Relaxed structures: P63/mmc Sm(0001) on C2/c Cu6Sn5(110)

11 cells of Sm(0001) on 2 of Cu6Sn5(110), with [14-50] along [001]; the film is strained by +4.8% and −2.9% in the plane and −0.5% along its normal. The learned potential PET-MAD placed the film on the substrate, for up to three pairs of terminations. DFT then relaxed up to 6 Å on each side of the interface, with the rest of the substrate held and the rest of the film rigid, and the same atoms of each slab alone.

The interface (Cu48Sm44Sn40), relaxed in r2SCAN+rVV10:
132
Lattice="1.2248 9.7472 0 -13.1201 0 0 0 0 34.56" pbc="T T F"
Sn -11.465 4.542 6.528
Sn -4.905 4.542 6.528
Sn -8.296 3.844 6.925
Sn -1.736 3.844 6.925
Sn -10.366 0.705 7.421
Sn -3.806 0.705 7.421
Cu -11.816 7.016 7.436
Cu -5.256 7.016 7.436
Cu -12.591 2.311 7.492
Cu -6.031 2.311 7.492
Sn -5.499 9.491 8.146
Sn 1.061 9.491 8.146
Sn -7.651 6.553 8.242
Sn -1.091 6.553 8.242
Cu -9.81 8.087 8.536
Cu -3.249 8.087 8.536
Cu -10.444 3.14 8.612
Cu -3.884 3.14 8.612
Cu -8.219 1.822 8.682
Cu -1.659 1.822 8.682
Sn -10.869 5.656 9.368
Sn -4.309 5.656 9.368
Cu -7.859 9.215 9.596
Cu -1.299 9.215 9.596
Cu -8.502 4.327 9.695
Cu -1.942 4.327 9.695
Sn -12.731 3.032 10.046
Sn -6.171 3.032 10.046
Cu -8.824 6.902 10.634
Cu -2.264 6.902 10.634
Cu -7.239 0.634 10.818
Cu -0.679 0.634 10.818
Cu -6.614 5.581 10.771
Cu -0.054 5.581 10.771
Sn -9.623 1.972 10.863
Sn -3.063 1.972 10.863
Sn -10.274 9.098 10.988
Sn -3.714 9.098 10.988
Cu -11.091 6.54 11.899
Cu -4.531 6.54 11.899
Sn -6.747 8.043 11.869
Sn -0.187 8.043 11.869
Cu -11.9 1.691 12.196
Cu -5.34 1.691 12.196
Sn -8.845 4.884 12.333
Sn -2.285 4.884 12.333
Sn -12.123 4.312 12.847
Sn -5.65 4.355 13.038
Cu -9.171 7.563 13.106
Cu -2.594 7.552 13.132
Sn -7.695 1.216 13.432
Sn -1.214 1.243 13.383
Cu -9.911 2.709 13.413
Cu -3.429 2.758 13.497
Sn -10.749 0.199 14.238
Sn -4.222 0.179 14.248
Sn -4.929 7.215 14.448
Cu -7.231 8.587 14.442
Cu -0.666 8.655 14.406
Cu -1.304 3.713 14.501
Cu -12.215 2.337 14.609
Cu -7.827 3.701 14.58
Sn -11.466 7.267 14.553
Cu -5.649 2.331 14.752
Sn -8.359 6.301 15.312
Sn -1.488 6.285 15.295
Cu -12.323 4.837 15.362
Cu -0.009 0.159 15.556
Cu -6.659 0.134 15.705
Cu -5.98 4.879 15.808
Sn -10.109 3.535 15.897
Sn -3.57 3.408 16.18
Cu -3.817 5.888 16.476
Cu -6.386 7.234 16.749
Cu -4.568 0.932 16.858
Cu -11.279 1.303 16.894
Sn -0.305 2.837 16.875
Cu -10.57 6.025 16.853
Sn -7.873 9.381 16.904
Sn -0.819 9.093 17.024
Sn -6.562 2.629 17.244
Cu -8.192 4.687 17.381
Sn -4.067 8.253 17.357
Cu 0.129 5.631 17.479
Sn -10.78 8.539 17.511
Cu -2.504 1.777 17.85
Cu -9.051 2.097 17.765
Cu -1.948 6.858 17.879
Sm -11.104 3.958 18.981
Sm -5.252 5.74 19.039
Sm -8.59 6.894 19.137
Sm -1.697 4.451 19.315
Sm -5.846 9.724 19.305
Sm -0.424 0.989 19.465
Sm -4.491 2.413 19.721
Sm 0.635 7.207 19.735
Sm -10.344 0.544 19.784
Sm -2.336 8.997 19.792
Sm -7.877 3.395 20.048
Sm -6.607 7.476 22.245
Sm -3.074 6.508 22.277
Sm -11.934 2.249 22.393
Sm -5.207 0.399 22.544
Sm -2.324 2.876 22.49
Sm -5.746 4.083 22.491
Sm -9.446 4.928 22.489
Sm -10.139 8.322 22.455
Sm -8.516 1.226 22.636
Sm 0.263 5.531 22.577
Sm -0.36 9.195 22.566
Sm -10.57 0.571 25.387
Sm -0.917 1.458 25.387
Sm -4.384 2.344 25.387
Sm -7.851 3.23 25.387
Sm -11.318 4.116 25.387
Sm -1.665 5.002 25.387
Sm -5.131 5.888 25.387
Sm -8.598 6.774 25.387
Sm -12.065 7.66 25.387
Sm -2.412 8.546 25.387
Sm -5.879 9.432 25.387
Sm -2.919 0.77 28.157
Sm -6.386 1.656 28.157
Sm -9.853 2.542 28.157
Sm -0.199 3.429 28.157
Sm -3.666 4.315 28.157
Sm -7.133 5.201 28.157
Sm -10.6 6.087 28.157
Sm -0.947 6.973 28.157
Sm -4.414 7.859 28.157
Sm -7.881 8.745 28.157
Sm -11.348 9.632 28.157

The strained slab of P63/mmc Sm(0001) alone (Sm44), relaxed in r2SCAN+rVV10:
44
Lattice="1.2248 9.7472 0 -13.1201 0 0 0 0 21.6" pbc="T T F"
Sm -10.577 0.574 6.512
Sm -0.925 1.462 6.51
Sm -4.39 2.348 6.51
Sm -7.857 3.231 6.511
Sm -11.326 4.119 6.507
Sm -1.672 5.006 6.51
Sm -5.139 5.891 6.51
Sm -8.606 6.777 6.508
Sm -12.071 7.663 6.511
Sm -2.42 8.55 6.506
Sm -5.887 9.435 6.508
Sm -5.113 0.387 9.286
Sm -8.579 1.272 9.289
Sm -12.047 2.159 9.288
Sm -2.394 3.046 9.289
Sm -5.861 3.931 9.289
Sm -9.328 4.816 9.286
Sm 0.327 5.703 9.287
Sm -3.141 6.591 9.287
Sm -6.608 7.476 9.288
Sm -10.074 8.361 9.289
Sm -0.423 9.247 9.286
Sm -10.593 0.585 12.235
Sm -0.94 1.471 12.235
Sm -4.407 2.357 12.235
Sm -7.874 3.243 12.235
Sm -11.341 4.129 12.235
Sm -1.688 5.015 12.235
Sm -5.154 5.901 12.235
Sm -8.621 6.788 12.235
Sm -12.088 7.674 12.235
Sm -2.435 8.56 12.235
Sm -5.902 9.446 12.235
Sm -2.942 0.784 15.004
Sm -6.409 1.67 15.004
Sm -9.876 2.556 15.004
Sm -0.222 3.442 15.004
Sm -3.689 4.328 15.004
Sm -7.156 5.214 15.004
Sm -10.623 6.1 15.004
Sm -0.97 6.986 15.004
Sm -4.437 7.873 15.004
Sm -7.904 8.759 15.004
Sm -11.37 9.645 15.004

The interface (Cu48Sm44Sn40), relaxed in r2SCAN+rVV10:
132
Lattice="1.2248 9.7472 0 -13.1201 0 0 0 0 34.56" pbc="T T F"
Cu -8.027 1.294 6.532
Cu -1.467 1.294 6.532
Sn -11.456 4.535 6.587
Sn -4.896 4.535 6.587
Sn -8.319 3.888 6.964
Sn -1.758 3.888 6.964
Sn -10.35 0.675 7.447
Sn -3.79 0.675 7.447
Cu -12.538 2.291 7.515
Cu -5.978 2.291 7.515
Cu -11.777 6.986 7.485
Cu -5.216 6.986 7.485
Sn -5.511 9.449 8.189
Sn 1.049 9.449 8.189
Sn -7.627 6.593 8.296
Sn -1.067 6.593 8.296
Cu -9.807 8.097 8.613
Cu -3.247 8.097 8.613
Cu -10.428 3.119 8.675
Cu -3.868 3.119 8.675
Cu -8.18 1.876 8.898
Cu -1.62 1.876 8.898
Sn -10.857 5.643 9.441
Sn -4.296 5.643 9.441
Cu -7.892 9.258 9.698
Cu -1.332 9.258 9.698
Cu -8.482 4.334 9.751
Cu -1.922 4.334 9.751
Sn -12.688 3.04 10.107
Sn -6.128 3.04 10.107
Cu -8.814 6.889 10.692
Cu -2.254 6.889 10.692
Cu -6.604 5.586 10.825
Cu -0.044 5.586 10.825
Cu -7.203 0.614 10.874
Cu -0.643 0.614 10.874
Sn -9.635 1.982 10.974
Sn -3.075 1.982 10.974
Sn -10.259 9.072 11.114
Sn -3.699 9.072 11.114
Sn -6.747 8.043 11.944
Sn -0.187 8.043 11.944
Cu -11.091 6.54 11.974
Cu -4.531 6.54 11.974
Cu -11.9 1.691 12.27
Cu -5.34 1.691 12.27
Sn -8.845 4.884 12.408
Sn -2.285 4.884 12.408
Sn -12.186 4.375 13.016
Sn -5.615 4.354 13.099
Cu -9.128 7.521 13.143
Cu -2.562 7.581 13.211
Sn -7.692 1.219 13.491
Sn -1.206 1.216 13.478
Cu -9.941 2.754 13.602
Cu -3.394 2.753 13.588
Sn -10.722 0.144 14.124
Sn -4.206 0.195 14.415
Sn -4.814 7.145 14.539
Sn -11.453 7.235 14.5
Cu -7.214 8.593 14.508
Cu -7.839 3.651 14.638
Cu -1.299 3.711 14.625
Cu -0.708 8.591 14.63
Cu -12.197 2.365 14.652
Cu -5.558 2.394 14.832
Sn -8.256 6.181 15.229
Sn -1.757 6.177 15.403
Cu -0.001 0.026 15.564
Cu -6.624 0.122 15.694
Cu -12.421 4.899 15.652
Cu -5.947 4.833 15.936
Sn -10.103 3.432 16.361
Sn -3.398 3.494 16.36
Cu -11.146 1.059 16.495
Cu -6.313 7.31 16.591
Cu -10.466 6.004 16.693
Cu 0.329 7.185 16.795
Sn -0.214 2.711 16.929
Cu -4.668 1.188 17.028
Sn -7.043 2.566 16.963
Cu -4.021 5.999 16.97
Sn -2.146 0.229 17.149
Sn -7.762 9.482 17.107
Cu -1.872 7.603 17.537
Sn -10.66 8.462 17.555
Sn -4.265 8.495 17.638
Cu -8.421 6.872 17.721
Sm -12.001 5.032 18.947
Sm -8.488 4.322 19.181
Sm -11.03 1.46 19.311
Sm -4.907 3.394 19.251
Sm -7.308 0.698 19.519
Sm -2.409 5.88 19.518
Sm -5.943 6.7 19.513
Sm -1.552 2.332 19.639
Sm 0.35 8.394 19.78
Sm -2.7 9.616 19.909
Sm -9.138 7.832 20.166
Sm -10.432 3.573 22.215
Sm -6.925 2.695 22.35
Sm -0.711 4.449 22.307
Sm 0.045 0.823 22.398
Sm -4.23 5.279 22.433
Sm -9.569 0.172 22.53
Sm -3.492 1.861 22.518
Sm -5.028 8.793 22.487
Sm -7.661 6.096 22.582
Sm -11.234 6.952 22.554
Sm -1.538 7.913 22.619
Sm -7.66 0.664 25.381
Sm -11.126 1.55 25.381
Sm -1.473 2.436 25.381
Sm -4.94 3.322 25.381
Sm -8.407 4.209 25.381
Sm -11.874 5.095 25.381
Sm -2.221 5.981 25.381
Sm -5.687 6.867 25.381
Sm -9.154 7.753 25.381
Sm 0.499 8.639 25.381
Sm -2.968 9.525 25.381
Sm -2.191 0.465 28.151
Sm -5.658 1.351 28.151
Sm -9.125 2.237 28.151
Sm -12.591 3.124 28.151
Sm -2.938 4.01 28.151
Sm -6.405 4.896 28.151
Sm -9.872 5.782 28.151
Sm -0.219 6.668 28.151
Sm -3.686 7.554 28.151
Sm -7.152 8.44 28.151
Sm -10.619 9.326 28.151

The interface (Cu48Sm44Sn40), relaxed in r2SCAN+rVV10:
132
Lattice="1.2248 9.7472 0 -13.1201 0 0 0 0 34.56" pbc="T T F"
Sn -12.772 0.147 6.584
Sn -6.212 0.147 6.584
Cu -7.968 6.567 6.729
Cu -1.408 6.567 6.729
Cu -8.423 1.496 6.794
Cu -1.863 1.496 6.794
Sn -8.22 8.961 7.324
Sn -1.66 8.961 7.324
Sn -10.339 6.023 7.355
Sn -3.779 6.023 7.355
Cu -6.405 2.56 7.726
Cu 0.156 2.56 7.726
Cu -5.893 7.618 7.65
Cu 0.667 7.618 7.65
Cu -10.747 1.409 7.793
Cu -4.187 1.409 7.793
Sn -6.81 5.062 8.336
Sn -0.25 5.062 8.336
Cu -11.069 3.784 8.771
Cu -4.509 3.784 8.771
Cu -10.469 8.658 8.799
Cu -3.909 8.658 8.799
Sn -8.726 2.57 9.094
Sn -2.166 2.57 9.094
Cu -11.406 6.381 9.743
Cu -4.846 6.381 9.743
Cu -9.173 5.075 9.825
Cu -2.613 5.075 9.825
Cu -9.783 0.122 9.948
Cu -3.223 0.122 9.948
Sn -12.157 1.404 9.977
Sn -5.597 1.404 9.977
Sn -6.299 8.568 10.143
Sn 0.261 8.568 10.143
Cu -7.074 6 10.925
Cu -0.514 6 10.925
Sn -9.301 7.501 10.961
Sn -2.741 7.501 10.961
Cu -7.914 1.222 11.274
Cu -1.354 1.222 11.274
Sn -11.414 4.382 11.43
Sn -4.854 4.382 11.43
Sn -8.187 3.86 12.066
Sn -1.627 3.86 12.066
Cu -11.692 7.053 12.204
Cu -5.132 7.053 12.204
Sn -3.723 0.722 12.527
Cu -12.487 2.195 12.477
Cu -5.952 2.213 12.502
Sn -10.247 0.668 12.551
Sn 1.043 9.421 13.325
Sn -5.537 9.418 13.424
Sn -7.399 6.705 13.518
Sn -0.9 6.759 13.465
Cu -10.381 3.119 13.632
Cu -3.86 3.233 13.635
Cu -9.772 8.109 13.611
Cu -3.239 8.13 13.599
Cu -8.219 1.814 13.837
Cu -1.672 1.863 13.787
Sn -10.769 5.674 14.172
Sn -4.293 5.785 14.467
Cu -8.472 4.344 14.708
Cu -1.296 9.248 14.697
Cu -1.959 4.364 14.766
Cu -7.882 9.243 14.826
Sn -12.66 3.024 14.973
Sn -6.118 3.008 15.032
Cu -0.015 5.617 15.63
Cu -0.534 0.679 15.797
Cu -2.2 6.882 15.785
Cu -8.751 6.951 15.752
Cu -6.58 5.579 15.86
Cu -7.156 0.635 16.018
Sn -2.72 2.04 16.207
Sn -9.275 2.113 16.322
Sn -10.255 9.056 16.307
Sn -3.546 9.056 16.284
Cu -11.026 6.499 16.56
Sn 0.006 8.099 16.794
Sn -6.619 8.023 16.869
Cu -5.211 1.683 17.093
Cu -11.692 1.8 17.066
Sn -8.959 4.874 17.306
Cu -4.355 6.668 17.251
Sn -2.235 4.814 17.483
Sn -12.194 4.311 17.625
Sn -5.263 4.246 17.668
Sm -0.276 0.669 18.985
Sm -8.488 9.649 18.96
Sm -7.169 2.493 19.145
Sm -1.767 7.641 19.223
Sm -11.061 6.879 19.329
Sm -4.893 9.059 19.255
Sm -3.532 1.922 19.373
Sm -7.241 6.226 19.462
Sm -10.282 3.295 19.745
Sm -4.053 5.444 20.142
Sm -0.669 4.207 20.182
Sm -7.85 0.708 22.16
Sm -9.187 7.731 22.204
Sm 0.427 8.527 22.188
Sm -11.349 1.43 22.283
Sm -3.002 9.449 22.296
Sm -5.042 3.173 22.407
Sm -8.263 4.266 22.43
Sm -1.635 2.219 22.489
Sm -11.71 5.127 22.517
Sm -2.135 6.029 22.637
Sm -5.735 7.004 22.567
Sm -0.048 0.844 25.32
Sm -3.515 1.73 25.32
Sm -6.981 2.616 25.32
Sm -10.448 3.502 25.32
Sm -0.795 4.388 25.32
Sm -4.262 5.274 25.32
Sm -7.729 6.161 25.32
Sm -11.196 7.047 25.32
Sm -1.543 7.933 25.32
Sm -5.009 8.819 25.32
Sm -8.476 9.705 25.32
Sm -2.05 0.157 28.089
Sm -5.516 1.043 28.089
Sm -8.983 1.929 28.089
Sm -12.45 2.815 28.089
Sm -2.797 3.701 28.089
Sm -6.264 4.587 28.089
Sm -9.731 5.473 28.089
Sm -0.077 6.359 28.089
Sm -3.544 7.246 28.089
Sm -7.011 8.132 28.089
Sm -10.478 9.018 28.089
